Relaxed structures from a DFT study of C at the coincidence interface of Ir(111) with TiN(001)

They can include metastable forms and reference structures, such as a clean host or a free molecule. Learned potentials proposed many of the starting structures, and made any amorphous part.

A periodic cell (CIr96N44Ti44), relaxed in r2SCAN with the first 38 atoms held:
185
Lattice="-2.7187 9.4178 0 -10.8748 0 0 0.2571 1.3973 22.3014" pbc="T T T"
N -5.937 3.401 18.472
N -7.629 5.966 18.516
N -6.96 10.257 18.512
N -11.836 6.86 18.606
N -2.69 9.404 18.612
N -8.371 1.734 18.723
N -9.361 8.602 18.7
Ti -6.284 1.342 18.767
Ti -10.405 1.964 18.813
N -1.811 2.458 18.809
Ti -3.92 2.897 18.772
Ti -7.946 3.894 18.773
N -10.057 4.355 18.791
Ti -1.383 4.905 18.84
N -3.48 5.051 18.765
Ti -5.589 5.459 18.767
Ti -9.641 6.406 18.839
Ti -3.129 7.415 18.84
N -5.197 7.61 18.753
Ti -7.311 8.134 18.844
Ti -11.398 8.884 18.81
Ti -4.929 9.83 18.854
Ir -3.888 4.589 20.838
Ir -7.953 2.192 20.867
Ir -2.466 2.212 20.887
Ir -9.377 4.56 20.905
Ir -5.247 6.966 20.889
Ir -9.305 9.245 20.907
Ir -5.199 2.216 21.119
Ir -6.604 4.586 21.119
Ir -7.972 6.931 21.127
Ir -6.56 9.273 21.144
Ir -10.712 6.916 21.18
Ir -2.5 6.92 21.243
Ir -12.048 9.262 21.243
Ir -3.856 9.263 21.194
Ir -10.679 2.202 21.27
Ir -1.155 4.558 21.277
Ir -8.279 2.342 0.935
Ir -9.628 9.403 0.921
Ir -5.519 2.374 0.975
Ir -2.822 2.35 1.026
Ir -9.627 4.699 1.022
Ir -6.875 4.717 0.981
Ir -4.186 4.719 0.999
Ir -8.261 7.063 1.004
Ir -5.523 7.085 1.034
Ir -6.879 9.454 1.001
Ir -10.953 2.368 1.119
Ir -1.436 4.703 1.134
Ir -10.965 7.082 1.082
Ir -2.795 7.052 1.126
Ir -12.319 9.439 1.102
Ir -4.167 9.421 1.084
Ir -6.902 1.569 3.179
Ir -4.199 1.571 3.22
Ir -8.247 3.92 3.191
Ir -5.548 3.919 3.196
Ir -2.834 3.915 3.249
Ir -9.602 6.284 3.245
Ir -6.902 6.277 3.197
Ir -4.196 6.266 3.245
Ir -8.263 8.638 3.184
Ir -5.556 8.63 3.237
Ir -9.589 1.584 3.275
Ir -1.457 1.566 3.253
Ir -10.942 3.933 3.296
Ir -12.309 6.277 3.291
Ir -10.958 8.641 3.26
Ir -2.802 8.63 3.271
Ir -5.574 0.793 5.425
Ir -2.821 0.782 5.409
Ir -6.918 3.13 5.443
Ir -4.194 3.135 5.427
Ir -1.449 3.143 5.447
Ir -8.271 5.467 5.446
Ir -5.56 5.478 5.422
Ir -2.808 5.486 5.435
Ir -6.925 7.842 5.417
Ir -4.173 7.837 5.416
Ir -8.261 0.789 5.483
Ir -0.082 0.788 5.456
Ir -9.598 3.141 5.511
Ir -10.954 5.498 5.521
Ir -9.623 7.842 5.476
Ir -12.319 7.853 5.496
Ir -2.817 2.339 7.603
Ir -10.971 2.355 7.644
Ir -5.558 2.361 7.629
Ir -6.914 4.692 7.641
Ir -4.188 4.704 7.597
Ir -1.466 4.706 7.645
Ir -8.248 7.019 7.626
Ir -2.828 7.049 7.627
Ir -5.565 7.055 7.577
Ir -6.933 9.415 7.559
Ir -4.194 9.402 7.593
Ir -12.334 9.408 7.703
Ir -9.632 9.433 7.658
Ir -8.234 2.349 7.82
Ir -9.59 4.715 7.821
Ir -10.962 7.072 7.81
Ir -4.203 1.621 9.75
Ir -5.55 8.553 9.744
Ir -1.46 1.558 9.825
Ir -5.544 3.915 9.835
Ir -2.825 3.907 9.842
Ir -6.919 6.225 9.833
Ir -4.231 6.252 9.817
Ir -8.463 8.494 9.778
Ir -9.693 1.502 9.9
Ir -11.06 3.865 9.862
Ir -1.582 6.233 9.86
Ir -2.927 8.613 9.859
Ir -6.917 1.529 10.142
Ir -11.111 8.592 10.231
Ir -8.319 3.853 10.262
Ir -9.74 6.191 10.301
C -7.043 9.363 10.725
Ti -1.709 2.683 12.128
Ti -3.424 5.13 12.119
Ti -5.106 7.568 12.122
N -6.303 1.296 12.343
Ti -8.464 1.746 12.27
Ti -5.862 3.34 12.283
Ti -10.192 4.255 12.302
Ti -7.614 6.009 12.274
Ti -11.906 6.866 12.294
Ti -9.331 8.639 12.274
Ti -2.797 9.573 12.287
N -8.033 3.857 12.383
N -9.731 6.416 12.4
N -11.443 8.968 12.353
Ti -4.044 0.885 12.513
N -10.547 2.212 12.573
N -3.796 3.004 12.571
N -1.362 4.724 12.604
N -5.497 5.57 12.566
N -3.082 7.225 12.579
N -7.212 7.987 12.619
N -4.781 9.887 12.568
N -5.919 3.417 14.439
Ti -6.331 1.297 14.478
N -8.403 1.714 14.457
Ti -3.741 3.004 14.524
Ti -8.056 3.866 14.464
N -10.126 4.299 14.531
Ti -5.526 5.504 14.486
N -7.639 5.954 14.477
Ti -9.748 6.424 14.455
N -11.848 6.853 14.478
Ti -3.087 7.311 14.506
Ti -7.223 8.123 14.478
N -9.371 8.565 14.457
Ti -11.493 8.968 14.472
N -2.693 9.42 14.473
N -6.895 10.262 14.527
Ti -10.511 2.137 14.557
N -1.717 2.575 14.613
Ti -1.34 4.749 14.552
N -3.436 5.119 14.597
N -5.15 7.698 14.573
Ti -4.758 9.852 14.551
Ti -5.936 3.386 16.545
N -6.309 1.278 16.593
Ti -8.387 1.696 16.59
N -3.813 2.989 16.648
N -8.033 3.838 16.585
N -5.534 5.557 16.64
Ti -7.66 6.045 16.59
N -9.737 6.434 16.607
Ti -11.817 6.879 16.619
Ti -9.37 8.597 16.58
N -11.461 8.992 16.612
Ti -2.721 9.413 16.625
Ti -6.904 10.22 16.578
N -10.5 2.152 16.709
Ti -10.127 4.258 16.692
N -1.339 4.692 16.728
Ti -3.44 5.14 16.699
N -3.085 7.259 16.686
Ti -5.173 7.664 16.676
N -7.274 8.111 16.652
N -4.807 9.817 16.69
Ti -1.709 2.574 16.757

A periodic cell (CIr96N44Ti44), relaxed in r2SCAN with the first 38 atoms held:
185
Lattice="-2.7187 9.4178 0 -10.8748 0 0 0.2571 1.3973 22.3014" pbc="T T T"
N -5.937 3.401 18.472
N -7.629 5.966 18.516
N -6.96 10.257 18.512
N -11.836 6.86 18.606
N -2.69 9.404 18.612
N -8.371 1.734 18.723
N -9.361 8.602 18.7
Ti -6.284 1.342 18.767
Ti -10.405 1.964 18.813
N -1.811 2.458 18.809
Ti -3.92 2.897 18.772
Ti -7.946 3.894 18.773
N -10.057 4.355 18.791
Ti -1.383 4.905 18.84
N -3.48 5.051 18.765
Ti -5.589 5.459 18.767
Ti -9.641 6.406 18.839
Ti -3.129 7.415 18.84
N -5.197 7.61 18.753
Ti -7.311 8.134 18.844
Ti -11.398 8.884 18.81
Ti -4.929 9.83 18.854
Ir -3.888 4.589 20.838
Ir -7.953 2.192 20.867
Ir -2.466 2.212 20.887
Ir -9.377 4.56 20.905
Ir -5.247 6.966 20.889
Ir -9.305 9.245 20.907
Ir -5.199 2.216 21.119
Ir -6.604 4.586 21.119
Ir -7.972 6.931 21.127
Ir -6.56 9.273 21.144
Ir -10.712 6.916 21.18
Ir -2.5 6.92 21.243
Ir -12.048 9.262 21.243
Ir -3.856 9.263 21.194
Ir -10.679 2.202 21.27
Ir -1.155 4.558 21.277
Ir -8.269 2.353 0.943
Ir -9.618 9.415 0.928
Ir -5.508 2.385 0.975
Ir -2.812 2.361 1.036
Ir -9.616 4.711 1.031
Ir -6.866 4.727 0.987
Ir -4.178 4.731 1.005
Ir -8.25 7.073 1.006
Ir -5.515 7.097 1.037
Ir -6.868 9.466 0.998
Ir -10.939 2.376 1.115
Ir -1.426 4.71 1.137
Ir -10.955 7.094 1.082
Ir -2.788 7.063 1.128
Ir -4.161 9.433 1.084
Ir -12.309 9.452 1.102
Ir -6.883 1.588 3.189
Ir -4.185 1.587 3.226
Ir -8.229 3.938 3.212
Ir -5.535 3.936 3.206
Ir -9.586 6.297 3.248
Ir -6.887 6.293 3.203
Ir -5.542 8.648 3.243
Ir -8.246 8.654 3.189
Ir -9.568 1.597 3.29
Ir -1.442 1.584 3.256
Ir -10.927 3.944 3.3
Ir -2.822 3.931 3.252
Ir -12.297 6.291 3.286
Ir -4.185 6.284 3.251
Ir -2.791 8.648 3.27
Ir -10.945 8.662 3.26
Ir -5.543 0.812 5.439
Ir -2.805 0.805 5.419
Ir -4.178 3.158 5.435
Ir -1.438 3.158 5.449
Ir -5.546 5.504 5.437
Ir -2.799 5.506 5.434
Ir -9.592 7.868 5.445
Ir -6.905 7.873 5.436
Ir -4.161 7.862 5.419
Ir -10.946 0.813 5.46
Ir -8.23 0.806 5.511
Ir -9.577 3.164 5.51
Ir -6.897 3.151 5.468
Ir -10.935 5.512 5.508
Ir -8.248 5.499 5.479
Ir -12.307 7.883 5.48
Ir -2.802 2.371 7.614
Ir -4.167 4.729 7.607
Ir -1.449 4.72 7.646
Ir -5.537 7.097 7.595
Ir -2.819 7.083 7.625
Ir -4.167 9.424 7.611
Ir -6.871 9.472 7.6
Ir -10.956 2.386 7.654
Ir -5.524 2.386 7.667
Ir -6.883 4.72 7.676
Ir -8.212 7.046 7.663
Ir -11.02 7.056 7.698
Ir -12.338 9.455 7.713
Ir -9.594 9.496 7.699
Ir -8.209 2.378 7.837
Ir -9.566 4.71 7.824
C -9.701 7.858 8.991
Ir -4.152 1.56 9.822
Ir -1.442 1.587 9.833
Ir -5.487 3.938 9.845
Ir -2.795 3.924 9.836
Ir -4.193 6.293 9.818
Ir -5.558 8.624 9.806
Ir -9.658 1.553 9.915
Ir -11.029 3.909 9.886
Ir -1.566 6.25 9.881
Ir -6.832 6.27 9.871
Ir -2.891 8.641 9.863
Ir -8.164 8.667 9.996
Ir -6.838 1.593 10.221
Ir -8.276 3.905 10.274
Ir -9.652 6.246 10.338
Ir -11.116 8.654 10.278
Ti -1.748 2.664 12.138
Ti -3.434 5.124 12.098
Ti -5.125 7.571 12.123
N -6.326 1.283 12.342
Ti -8.468 1.724 12.293
Ti -5.848 3.33 12.286
Ti -7.61 5.978 12.28
Ti -11.935 6.85 12.307
Ti -2.789 9.55 12.302
Ti -6.799 10.109 12.275
N -8.045 3.844 12.393
Ti -10.206 4.215 12.351
N -9.744 6.383 12.424
Ti -9.341 8.563 12.362
N -11.478 8.961 12.381
N -4.8 9.822 12.549
N -10.561 2.187 12.575
N -3.812 2.992 12.559
N -1.383 4.7 12.613
N -5.51 5.534 12.566
N -3.078 7.211 12.586
N -7.201 8.042 12.55
N -5.919 3.4 14.437
N -6.903 10.248 14.445
Ti -6.307 1.275 14.455
N -8.407 1.703 14.465
Ti -3.764 2.945 14.481
Ti -8.052 3.854 14.467
N -10.137 4.28 14.536
Ti -5.509 5.499 14.482
N -7.645 5.956 14.462
Ti -9.758 6.405 14.476
N -11.859 6.836 14.49
Ti -3.098 7.305 14.51
Ti -7.254 8.1 14.485
N -9.378 8.546 14.453
Ti -11.494 8.963 14.488
N -2.714 9.409 14.478
Ti -4.802 9.834 14.511
Ti -10.53 2.119 14.562
N -1.734 2.547 14.597
Ti -1.365 4.733 14.557
N -3.448 5.107 14.602
N -5.16 7.677 14.562
Ti -5.927 3.371 16.543
N -6.307 1.272 16.58
Ti -8.392 1.693 16.59
N -3.818 2.974 16.64
N -8.034 3.833 16.586
N -5.539 5.55 16.637
Ti -7.655 6.027 16.587
N -9.742 6.422 16.613
Ti -11.83 6.873 16.622
N -7.274 8.108 16.643
Ti -9.372 8.589 16.566
N -11.469 8.988 16.62
Ti -2.72 9.408 16.624
Ti -6.911 10.2 16.582
N -10.506 2.144 16.707
Ti -10.132 4.252 16.686
N -1.348 4.681 16.728
Ti -3.445 5.13 16.697
N -3.09 7.253 16.687
Ti -5.184 7.667 16.668
N -4.82 9.809 16.677
Ti -1.724 2.559 16.75

A periodic cell (CIr95N44Ti44), relaxed in r2SCAN with the first 38 atoms held:
184
Lattice="-2.7187 9.4178 0 -10.8748 0 0 0.2571 1.3973 22.3014" pbc="T T T"
N -5.937 3.401 18.472
N -7.629 5.966 18.516
N -6.96 10.257 18.512
N -11.836 6.86 18.606
N -2.69 9.404 18.612
N -8.371 1.734 18.723
N -9.361 8.602 18.7
Ti -6.284 1.342 18.767
Ti -10.405 1.964 18.813
N -1.811 2.458 18.809
Ti -3.92 2.897 18.772
Ti -7.946 3.894 18.773
N -10.057 4.355 18.791
Ti -1.383 4.905 18.84
N -3.48 5.051 18.765
Ti -5.589 5.459 18.767
Ti -9.641 6.406 18.839
Ti -3.129 7.415 18.84
N -5.197 7.61 18.753
Ti -7.311 8.134 18.844
Ti -11.398 8.884 18.81
Ti -4.929 9.83 18.854
Ir -3.888 4.589 20.838
Ir -7.953 2.192 20.867
Ir -2.466 2.212 20.887
Ir -9.377 4.56 20.905
Ir -5.247 6.966 20.889
Ir -9.305 9.245 20.907
Ir -5.199 2.216 21.119
Ir -6.604 4.586 21.119
Ir -7.972 6.931 21.127
Ir -6.56 9.273 21.144
Ir -10.712 6.916 21.18
Ir -2.5 6.92 21.243
Ir -12.048 9.262 21.243
Ir -3.856 9.263 21.194
Ir -10.679 2.202 21.27
Ir -1.155 4.558 21.277
Ir -8.272 2.351 0.948
Ir -9.624 9.409 0.935
Ir -5.516 2.382 0.985
Ir -2.819 2.359 1.04
Ir -9.623 4.711 1.044
Ir -6.873 4.724 1
Ir -4.183 4.729 1.01
Ir -8.255 7.066 1.021
Ir -5.523 7.097 1.05
Ir -6.878 9.459 1.017
Ir -10.945 2.373 1.129
Ir -1.434 4.707 1.144
Ir -10.96 7.087 1.096
Ir -2.793 7.061 1.135
Ir -12.312 9.446 1.11
Ir -4.166 9.427 1.094
Ir -6.892 1.581 3.209
Ir -4.193 1.584 3.237
Ir -8.237 3.932 3.22
Ir -5.54 3.93 3.217
Ir -6.89 6.288 3.232
Ir -8.258 8.648 3.208
Ir -9.579 1.593 3.302
Ir -1.451 1.582 3.269
Ir -10.935 3.94 3.315
Ir -2.827 3.926 3.27
Ir -12.303 6.29 3.299
Ir -9.601 6.293 3.284
Ir -4.188 6.279 3.26
Ir -2.792 8.645 3.284
Ir -10.948 8.656 3.28
Ir -5.548 8.654 3.265
Ir -2.817 0.806 5.445
Ir -4.17 7.848 5.432
Ir -8.238 0.8 5.528
Ir -5.558 0.808 5.47
Ir -0.076 0.802 5.477
Ir -6.903 3.149 5.485
Ir -9.589 3.161 5.539
Ir -4.185 3.152 5.46
Ir -1.449 3.156 5.473
Ir -10.944 5.517 5.534
Ir -8.253 5.504 5.494
Ir -5.55 5.5 5.46
Ir -2.804 5.498 5.455
Ir -12.309 7.866 5.514
Ir -9.608 7.866 5.51
Ir -6.924 7.872 5.458
Ir -5.556 7.094 7.604
Ir -4.177 9.406 7.607
Ir -6.9 9.467 7.622
Ir -10.992 2.379 7.678
Ir -5.527 2.388 7.694
Ir -2.809 2.398 7.689
Ir -6.906 4.716 7.681
Ir -4.157 4.714 7.67
Ir -1.473 4.71 7.663
Ir -2.822 7.042 7.654
Ir -8.272 7.062 7.725
Ir -12.326 9.434 7.712
Ir -8.223 2.37 7.813
Ir -9.6 4.731 7.826
Ir -10.975 7.086 7.822
Ir -9.607 9.43 7.763
Ir -1.43 1.529 9.817
Ir -4.152 1.56 9.826
Ir -5.511 3.948 9.835
Ir -4.231 6.315 9.805
Ir -5.568 8.635 9.814
Ir -9.656 1.548 9.911
Ir -11.023 3.874 9.908
Ir -1.571 6.237 9.902
Ir -6.864 6.285 9.853
Ir -2.885 8.622 9.868
Ir -8.225 8.66 9.902
Ir -6.828 1.535 10.186
Ir -8.245 3.897 10.198
Ir -9.604 6.31 10.238
Ir -11.057 8.626 10.171
C -1.531 4.636 11.164
Ti -3.519 5.155 12.038
Ti -1.76 2.577 12.098
Ti -5.14 7.604 12.143
Ti -5.864 3.339 12.249
N -6.317 1.276 12.312
Ti -8.452 1.685 12.286
Ti -10.083 4.184 12.328
Ti -7.608 5.991 12.289
Ti -11.949 6.978 12.331
Ti -9.346 8.532 12.256
N -11.472 8.956 12.338
Ti -2.788 9.543 12.28
Ti -6.826 10.085 12.256
N -8.031 3.837 12.354
N -9.736 6.395 12.364
N -3.773 3.031 12.484
N -1.335 4.745 12.531
N -5.521 5.537 12.546
N -7.233 8.048 12.518
N -4.805 9.827 12.532
N -10.547 2.179 12.565
N -3.088 7.227 12.576
Ti -6.294 1.264 14.434
Ti -3.777 2.961 14.437
N -5.911 3.395 14.416
N -7.642 5.959 14.446
Ti -9.753 6.41 14.443
N -9.379 8.548 14.435
N -6.905 10.254 14.422
N -8.399 1.697 14.453
Ti -10.525 2.121 14.545
Ti -8.036 3.84 14.476
N -10.121 4.277 14.507
Ti -1.364 4.714 14.543
Ti -5.518 5.509 14.475
N -11.856 6.85 14.467
Ti -3.099 7.305 14.511
N -5.17 7.684 14.541
Ti -7.26 8.104 14.478
Ti -11.482 8.976 14.502
N -2.712 9.412 14.475
Ti -4.808 9.846 14.505
N -1.729 2.553 14.574
N -3.446 5.116 14.579
Ti -5.922 3.382 16.536
N -6.304 1.27 16.567
Ti -8.383 1.693 16.577
N -3.814 2.977 16.621
N -8.031 3.834 16.584
N -5.536 5.549 16.629
Ti -7.661 6.023 16.572
N -9.743 6.422 16.6
Ti -11.826 6.867 16.599
N -7.278 8.112 16.633
Ti -9.367 8.576 16.568
N -11.465 8.985 16.618
Ti -2.726 9.413 16.619
Ti -6.914 10.214 16.572
N -10.507 2.144 16.697
Ti -1.728 2.552 16.733
Ti -10.126 4.258 16.66
N -1.346 4.688 16.686
Ti -3.45 5.129 16.675
N -3.092 7.253 16.678
Ti -5.187 7.669 16.657
N -4.82 9.814 16.67

A periodic cell (Ir96N44Ti44), relaxed in r2SCAN with the first 38 atoms held:
184
Lattice="-2.7187 9.4178 0 -10.8748 0 0 0.2571 1.3973 22.3014" pbc="T T T"
N -5.937 3.401 18.472
N -7.629 5.966 18.516
N -6.96 10.257 18.512
N -11.836 6.86 18.606
N -2.69 9.404 18.612
N -8.371 1.734 18.723
N -9.361 8.602 18.7
Ti -6.284 1.342 18.767
Ti -10.405 1.964 18.813
N -1.811 2.458 18.809
Ti -3.92 2.897 18.772
Ti -7.946 3.894 18.773
N -10.057 4.355 18.791
Ti -1.383 4.905 18.84
N -3.48 5.051 18.765
Ti -5.589 5.459 18.767
Ti -9.641 6.406 18.839
Ti -3.129 7.415 18.84
N -5.197 7.61 18.753
Ti -7.311 8.134 18.844
Ti -11.398 8.884 18.81
Ti -4.929 9.83 18.854
Ir -3.888 4.589 20.838
Ir -7.953 2.192 20.867
Ir -2.466 2.212 20.887
Ir -9.377 4.56 20.905
Ir -5.247 6.966 20.889
Ir -9.305 9.245 20.907
Ir -5.199 2.216 21.119
Ir -6.604 4.586 21.119
Ir -7.972 6.931 21.127
Ir -6.56 9.273 21.144
Ir -10.712 6.916 21.18
Ir -2.5 6.92 21.243
Ir -12.048 9.262 21.243
Ir -3.856 9.263 21.194
Ir -10.679 2.202 21.27
Ir -1.155 4.558 21.277
Ir -8.27 2.351 0.949
Ir -9.621 9.412 0.934
Ir -5.512 2.381 0.982
Ir -2.815 2.359 1.04
Ir -9.619 4.709 1.038
Ir -6.87 4.724 0.995
Ir -4.18 4.728 1.009
Ir -8.253 7.069 1.012
Ir -5.518 7.094 1.042
Ir -6.873 9.462 1.007
Ir -10.942 2.373 1.127
Ir -1.43 4.708 1.142
Ir -10.957 7.09 1.09
Ir -2.79 7.059 1.133
Ir -12.309 9.446 1.109
Ir -4.162 9.427 1.092
Ir -6.888 1.579 3.205
Ir -4.189 1.581 3.235
Ir -8.234 3.932 3.219
Ir -5.539 3.931 3.214
Ir -6.893 6.29 3.214
Ir -8.252 8.649 3.204
Ir -9.575 1.591 3.296
Ir -1.448 1.577 3.266
Ir -10.931 3.941 3.312
Ir -2.825 3.925 3.261
Ir -12.297 6.289 3.298
Ir -9.589 6.297 3.265
Ir -4.188 6.279 3.258
Ir -5.546 8.643 3.252
Ir -2.792 8.643 3.281
Ir -10.944 8.654 3.277
Ir -2.815 0.794 5.433
Ir -4.186 3.149 5.447
Ir -5.554 5.501 5.449
Ir -2.799 5.501 5.443
Ir -4.165 7.853 5.433
Ir -8.232 0.799 5.524
Ir -5.557 0.804 5.464
Ir -0.072 0.804 5.474
Ir -6.903 3.147 5.478
Ir -9.582 3.157 5.524
Ir -1.441 3.155 5.46
Ir -10.942 5.515 5.529
Ir -8.254 5.499 5.493
Ir -12.303 7.869 5.502
Ir -9.604 7.861 5.509
Ir -6.917 7.864 5.454
Ir -2.808 2.36 7.621
Ir -4.172 4.726 7.614
Ir -5.542 7.088 7.61
Ir -2.812 7.068 7.635
Ir -4.172 9.416 7.616
Ir -6.902 9.454 7.62
Ir -10.961 2.373 7.66
Ir -5.539 2.378 7.678
Ir -6.896 4.711 7.689
Ir -1.45 4.722 7.654
Ir -8.254 7.064 7.709
Ir -12.32 9.432 7.71
Ir -8.216 2.367 7.82
Ir -9.576 4.73 7.816
Ir -10.952 7.09 7.804
Ir -9.603 9.425 7.773
Ir -4.151 1.559 9.83
Ir -1.445 1.572 9.838
Ir -5.491 3.939 9.85
Ir -2.799 3.927 9.836
Ir -4.193 6.283 9.822
Ir -5.569 8.626 9.813
Ir -9.659 1.541 9.906
Ir -11.029 3.895 9.874
Ir -6.864 6.287 9.863
Ir -1.538 6.26 9.87
Ir -8.233 8.63 9.907
Ir -2.884 8.633 9.856
Ir -6.834 1.54 10.186
Ir -8.263 3.891 10.244
Ir -9.652 6.271 10.246
Ir -11.056 8.633 10.187
Ti -1.739 2.675 12.14
Ti -3.434 5.128 12.107
Ti -5.127 7.57 12.12
Ti -6.803 10.094 12.242
N -6.329 1.287 12.319
Ti -8.47 1.73 12.277
Ti -5.844 3.335 12.278
Ti -10.194 4.256 12.285
Ti -7.621 5.981 12.284
Ti -11.922 6.87 12.299
Ti -9.366 8.55 12.267
N -11.471 8.953 12.333
Ti -2.792 9.552 12.261
N -8.048 3.849 12.369
N -9.742 6.402 12.374
N -7.228 8.054 12.519
N -4.8 9.821 12.54
N -10.559 2.2 12.566
N -3.813 3.004 12.555
N -1.376 4.708 12.599
N -5.511 5.536 12.558
N -3.082 7.222 12.573
Ti -6.308 1.262 14.437
N -8.408 1.703 14.448
N -5.923 3.402 14.431
N -7.648 5.962 14.446
N -9.383 8.55 14.433
N -6.904 10.246 14.431
Ti -10.528 2.122 14.54
Ti -3.761 2.944 14.472
Ti -8.059 3.854 14.456
N -10.134 4.288 14.525
Ti -1.357 4.74 14.542
Ti -5.518 5.506 14.474
Ti -9.757 6.415 14.467
N -11.858 6.842 14.474
Ti -3.091 7.307 14.498
N -5.167 7.679 14.548
Ti -7.261 8.106 14.466
Ti -11.492 8.968 14.475
N -2.71 9.412 14.467
Ti -4.804 9.834 14.496
N -1.733 2.55 14.585
N -3.446 5.111 14.591
Ti -5.924 3.373 16.538
N -6.306 1.272 16.57
Ti -8.391 1.694 16.577
N -3.819 2.975 16.634
N -8.036 3.834 16.578
N -5.537 5.55 16.632
Ti -7.662 6.028 16.577
N -9.742 6.425 16.607
Ti -11.824 6.878 16.611
N -7.279 8.111 16.631
Ti -9.371 8.588 16.565
N -11.467 8.988 16.61
Ti -2.727 9.406 16.622
Ti -6.914 10.2 16.578
N -10.507 2.146 16.7
Ti -1.722 2.56 16.745
Ti -10.133 4.254 16.683
N -1.346 4.682 16.721
Ti -3.446 5.133 16.689
N -3.091 7.256 16.681
Ti -5.184 7.667 16.66
N -4.82 9.81 16.67

A slab (CIr96N44Ti44), relaxed in r2SCAN with the first 38 atoms held:
185
Lattice="-2.7187 9.4178 0 -10.8748 0 0 0 0 32.82" pbc="T T F"
N -5.937 3.401 12.62
N -4.242 0.839 12.66
N -7.629 5.966 12.664
N -11.836 6.86 12.755
N -9.361 8.602 12.848
N -13.565 9.404 12.761
Ti -6.284 1.342 12.916
N -8.371 1.734 12.872
Ti -3.92 2.897 12.92
Ti -7.946 3.894 12.921
N -10.057 4.355 12.94
N -3.48 5.051 12.913
Ti -5.589 5.459 12.915
N -5.197 7.61 12.901
Ti -2.211 0.412 13.002
Ti -10.405 1.964 12.961
N -1.811 2.458 12.957
Ti -12.258 4.905 12.988
Ti -9.641 6.406 12.987
Ti -3.129 7.415 12.988
Ti -7.311 8.134 12.992
Ti -11.398 8.884 12.959
Ir -7.953 2.192 15.015
Ir -2.466 2.212 15.036
Ir -3.888 4.589 14.987
Ir -5.247 6.966 15.037
Ir -9.377 4.56 15.053
Ir -9.305 9.245 15.056
Ir -5.199 2.216 15.267
Ir -6.604 4.586 15.267
Ir -10.712 6.916 15.329
Ir -7.972 6.931 15.275
Ir -6.56 9.273 15.293
Ir -3.856 9.263 15.343
Ir -10.679 2.202 15.418
Ir -12.03 4.558 15.425
Ir -2.5 6.92 15.391
Ir -12.048 9.262 15.391
N -2.088 0.414 6.53
N -6.297 1.271 6.502
N -10.503 2.131 6.55
N -3.811 2.981 6.518
N -8.036 3.838 6.513
N -5.548 5.546 6.509
N -9.761 6.403 6.524
N -3.08 7.258 6.537
N -7.281 8.116 6.507
N -11.49 8.977 6.528
Ti -5.921 3.41 6.643
N -12.224 4.689 6.553
Ti -4.182 0.846 6.652
Ti -8.407 1.703 6.687
Ti -1.715 2.558 6.712
Ti -10.138 4.263 6.707
Ti -3.44 5.114 6.699
Ti -7.663 5.971 6.651
Ti -11.859 6.831 6.688
Ti -5.176 7.68 6.683
Ti -9.389 8.55 6.672
Ti -13.588 9.407 6.689
N -4.193 0.84 8.61
Ti -6.3 1.263 8.638
N -5.923 3.409 8.592
Ti -8.03 3.842 8.65
Ti -5.545 5.554 8.647
N -7.653 5.977 8.611
N -11.857 6.835 8.649
Ti -7.281 8.116 8.64
N -9.383 8.544 8.644
Ti -2.094 0.406 8.67
N -8.401 1.697 8.658
Ti -10.503 2.127 8.706
N -1.72 2.551 8.704
Ti -3.815 2.979 8.655
N -10.131 4.268 8.693
Ti -12.227 4.69 8.708
N -3.447 5.122 8.682
Ti -9.753 6.413 8.663
Ti -3.084 7.263 8.683
N -5.182 7.691 8.663
Ti -11.485 8.974 8.674
N -13.586 9.401 8.651
Ti -4.19 0.824 10.709
Ti -8.388 1.711 10.732
Ti -5.922 3.411 10.676
Ti -7.658 5.993 10.711
Ti -11.843 6.849 10.745
Ti -9.366 8.563 10.72
Ti -2.725 9.399 10.749
N -2.1 0.4 10.815
N -6.306 1.268 10.756
N -10.501 2.133 10.847
Ti -1.73 2.543 10.841
N -3.815 2.977 10.778
N -8.037 3.838 10.771
Ti -10.124 4.277 10.811
Ti -3.45 5.105 10.776
N -5.542 5.548 10.769
N -9.746 6.417 10.8
N -3.092 7.261 10.82
Ti -5.193 7.665 10.751
N -7.281 8.115 10.782
N -11.47 8.981 10.799
N -12.222 4.689 10.859
Ir -6.646 1.391 17.385
Ir -8.015 3.751 17.405
Ir -5.254 3.78 17.437
Ir -3.897 1.443 17.458
Ir -1.194 1.411 17.54
Ir -2.561 3.759 17.49
Ir -9.366 6.103 17.481
Ir -6.614 6.121 17.45
Ir -3.927 6.129 17.462
Ir -10.703 8.484 17.533
Ir -7.993 8.466 17.469
Ir -5.26 8.494 17.494
Ir -9.338 1.423 17.552
Ir -10.693 3.768 17.577
Ir -12.054 6.105 17.591
Ir -2.541 8.458 17.578
Ir -10.7 0.628 19.727
Ir -7.969 0.632 19.712
Ir -5.268 0.633 19.655
Ir -2.563 0.63 19.708
Ir -9.321 2.982 19.735
Ir -6.624 2.978 19.651
Ir -3.925 2.983 19.693
Ir -1.199 2.979 19.72
Ir -7.977 5.332 19.667
Ir -5.275 5.334 19.679
Ir -2.571 5.333 19.714
Ir -12.051 7.691 19.74
Ir -9.333 7.695 19.702
Ir -6.627 7.694 19.674
Ir -3.927 7.686 19.714
Ir -10.685 5.338 19.751
Ir -10.709 2.204 21.935
Ir -7.982 2.205 21.931
Ir -5.266 2.204 21.919
Ir -2.55 2.197 21.921
Ir -6.624 4.549 21.925
Ir -12.066 4.555 21.95
Ir -9.337 4.559 21.942
Ir -3.912 4.556 21.922
Ir -10.7 6.906 21.945
Ir -7.979 6.895 21.928
Ir -5.276 6.905 21.922
Ir -2.546 6.904 21.936
Ir -12.06 9.268 21.936
Ir -9.336 9.255 21.925
Ir -6.631 9.262 21.919
Ir -3.908 9.26 21.931
Ir -9.328 1.415 24.146
Ir -6.622 1.41 24.104
Ir -3.928 1.412 24.138
Ir -1.195 1.411 24.134
Ir -5.272 3.749 24.147
Ir -10.705 3.764 24.132
Ir -2.558 3.766 24.128
Ir -12.068 6.129 24.143
Ir -9.339 6.119 24.142
Ir -6.625 6.111 24.134
Ir -3.916 6.123 24.133
Ir -7.995 8.482 24.143
Ir -5.279 8.475 24.125
Ir -2.547 8.482 24.128
Ir -7.977 3.749 24.155
Ir -10.692 8.49 24.151
Ir -10.72 0.633 26.309
Ir -2.543 0.618 26.307
Ir -9.403 3.012 26.305
Ir -3.858 3.005 26.299
Ir -1.196 2.982 26.302
Ir -10.714 5.339 26.306
Ir -7.993 5.342 26.322
Ir -5.254 5.341 26.313
Ir -2.554 5.342 26.303
Ir -9.348 7.631 26.304
Ir -12.08 7.685 26.311
Ir -6.616 7.678 26.313
Ir -3.909 7.69 26.298
Ir -8.063 0.59 26.386
Ir -5.194 0.578 26.384
Ir -6.624 3.064 26.388
C -6.625 1.408 27.375
